Relaxed structures from a DFT study of one Cr atom on free-standing monolayer h-BN with a single B vacancy whose 3 rim atoms are replaced by O

They can include metastable forms and reference structures, such as a clean host or a free molecule. Learned potentials proposed many of the starting structures, and made any amorphous part.

A slab (B35CrN33O3, net moment 4 μB), relaxed in r2SCAN+rVV10:
72
Lattice="14.9964 0 0 -7.4982 12.9873 0 0 0 14" pbc="T T F"
N 2.476 1.409 5.676
N 5.004 1.43 5.676
N 7.515 1.433 5.674
N 10.026 1.432 5.671
N 12.555 1.411 5.669
O 0.017 1.533 5.675
B 3.74 2.139 5.678
B 11.291 2.141 5.672
B -1.198 2.165 5.673
B 1.235 2.163 5.677
B 6.259 2.153 5.677
B 8.769 2.154 5.673
N -1.232 3.606 5.674
N 1.267 3.605 5.677
N 3.759 3.587 5.678
N 6.263 3.595 5.677
N 8.767 3.596 5.673
N 11.272 3.588 5.672
B -2.482 4.321 5.674
B 0.018 4.327 5.676
B 2.517 4.32 5.679
B 5.012 4.313 5.678
B 7.515 4.318 5.676
B 10.018 4.314 5.674
N -2.483 5.762 5.674
N 0.017 5.766 5.676
N 2.518 5.762 5.678
N 5.017 5.76 5.677
N 7.515 5.763 5.675
N 10.014 5.761 5.674
B -3.733 6.482 5.674
B -1.233 6.484 5.675
B 1.268 6.484 5.677
B 3.767 6.481 5.678
B 6.268 6.488 5.676
B 8.763 6.488 5.674
N -3.732 7.924 5.673
N -1.232 7.926 5.674
N 1.267 7.926 5.674
N 3.766 7.924 5.676
N 6.27 7.936 5.673
N 8.761 7.936 5.673
B -4.98 8.646 5.673
B -2.482 8.646 5.674
B 0.017 8.647 5.674
B 2.516 8.643 5.675
B 5.015 8.644 5.674
B 7.516 8.676 5.672
N -4.974 10.086 5.672
N -2.478 10.088 5.673
N 0.017 10.09 5.671
N 2.512 10.087 5.672
N 5.01 10.085 5.671
N 7.516 10.136 5.668
B -6.207 10.836 5.671
B -3.725 10.808 5.674
B -1.232 10.812 5.673
B 1.263 10.811 5.673
B 3.76 10.8 5.684
B 6.244 10.834 5.667
O -6.145 12.204 5.671
O 6.181 12.204 5.656
N -3.725 12.251 5.674
N -1.232 12.255 5.672
N 1.264 12.255 5.67
N 3.76 12.251 5.7
B -4.991 12.943 5.675
B 5.033 12.948 5.678
B -2.482 12.976 5.675
B 0.014 12.978 5.673
B 2.509 12.98 5.685
Cr 3.58 12.29 8.344

A slab (B35CrN33O3, net moment 4 μB), relaxed in r2SCAN+rVV10:
72
Lattice="14.9964 0 0 -7.4982 12.9873 0 0 0 14" pbc="T T F"
B 5.009 0.005 6.024
B 7.504 0.006 6.023
B 9.999 0.005 6.029
N 2.468 1.426 6.037
N 4.994 1.446 6.024
N 7.504 1.449 6.023
N 10.014 1.446 6.028
N 12.541 1.426 6.042
B 3.734 2.157 6.029
B 6.25 2.169 6.025
B 8.759 2.169 6.027
B 11.275 2.157 6.034
N -1.244 3.622 6.027
N 1.256 3.622 6.026
N 3.748 3.604 6.023
N 6.253 3.611 6.024
N 8.755 3.611 6.026
N 11.26 3.604 6.027
B -2.496 4.337 6.026
B 0.006 4.344 6.028
B 2.508 4.337 6.024
B 5.002 4.33 6.025
B 7.504 4.334 6.027
B 10.006 4.33 6.027
N -2.495 5.778 6.02
N 0.006 5.782 6.02
N 2.506 5.778 6.019
N 5.006 5.776 6.023
N 7.504 5.779 6.026
N 10.003 5.776 6.023
B -3.745 6.497 6.022
B -1.245 6.5 6.021
B 1.257 6.5 6.021
B 3.756 6.497 6.023
B 6.256 6.503 6.027
B 8.752 6.503 6.027
N -3.743 7.94 6.02
N -1.244 7.941 6.019
N 1.255 7.941 6.021
N 3.755 7.94 6.023
N 6.259 7.951 6.028
N 8.75 7.951 6.027
B -4.991 8.659 6.026
B -2.493 8.661 6.021
B 0.006 8.663 6.022
B 2.504 8.661 6.025
B 5.003 8.659 6.029
B 7.504 8.687 6.034
N -4.985 10.101 6.028
N -2.489 10.103 6.021
N 0.006 10.106 6.021
N 2.501 10.103 6.026
N 4.997 10.101 6.033
N 7.504 10.149 6.042
B -3.734 10.822 6.029
B -1.242 10.828 6.022
B 1.253 10.827 6.025
B 3.746 10.822 6.035
N -3.735 12.266 6.026
N -1.242 12.271 6.02
N 1.254 12.271 6.023
N 3.747 12.266 6.033
O 0.006 1.546 6.092
B -1.222 2.187 6.058
B 1.234 2.187 6.056
B -6.216 10.838 6.059
B 6.228 10.837 6.062
O -6.157 12.221 6.092
O 6.169 12.221 6.095
B -4.989 12.964 6.057
B 5 12.964 6.061
Cr 0.007 0.005 7.981

A slab (B35CrN33O3, net moment 2 μB), relaxed in r2SCAN+rVV10:
72
Lattice="14.9964 0 0 -7.4982 12.9873 0 0 0 14" pbc="T T F"
N 10.015 5.758 5.795
B -3.729 6.479 5.798
B 8.763 6.471 5.811
N -3.718 7.921 5.778
N 8.774 7.912 5.792
B -4.97 8.624 5.793
N 8.754 3.599 5.941
B 7.504 4.317 5.939
B 10.007 4.317 5.886
N -2.478 5.77 5.862
N 7.508 5.759 5.88
B -1.228 6.494 5.919
N -1.22 7.935 5.904
B -2.47 8.647 5.852
B 7.527 8.63 5.91
N -4.955 10.07 5.863
N -2.468 10.092 5.9
B -3.714 10.8 5.928
N 6.249 3.596 6.016
N 11.258 3.608 5.957
B -2.495 4.334 5.967
N 0.022 5.777 6.008
N 5.01 5.761 6.031
B 1.274 6.503 6.048
B 6.26 6.486 5.96
N 6.27 7.93 5.989
B 0.031 8.66 5.998
N 0.031 10.101 6.034
N 7.551 10.067 6.019
B -6.192 10.75 6.025
B -1.218 10.817 5.985
N -3.74 12.246 6.037
N -1.238 12.26 6.024
B -2.486 12.976 6.049
N 4.984 1.429 6.092
N 7.499 1.438 6.059
B 6.247 2.154 6.053
B 8.758 2.158 6.056
N -1.244 3.627 6.108
N 3.744 3.585 6.126
B 0.007 4.343 6.099
B 2.51 4.33 6.127
B 5.001 4.315 6.054
N 2.518 5.771 6.084
B 3.771 6.501 6.076
N 1.282 7.945 6.053
N 3.781 7.945 6.119
B 2.536 8.676 6.137
B 5.033 8.679 6.138
B 1.284 10.826 6.147
N 1.261 12.267 6.147
B 0.016 12.983 6.074
N 10.004 1.449 6.183
B 3.726 2.139 6.155
B 11.258 2.176 6.167
N 1.253 3.609 6.182
N 2.541 10.117 6.23
O -6.152 12.152 6.248
B -4.985 12.937 6.179
B 10.008 0 6.3
N 2.447 1.398 6.253
B 1.219 2.182 6.318
N 5.056 10.117 6.328
N 12.495 1.49 6.43
B -1.277 2.216 6.366
B 6.34 10.801 6.409
B 3.794 10.855 6.421
O -0.022 1.569 6.523
N 3.728 12.289 6.587
B 12.322 0.155 7.101
Cr 7.114 12.536 7.323
O 5.512 12.907 8.222
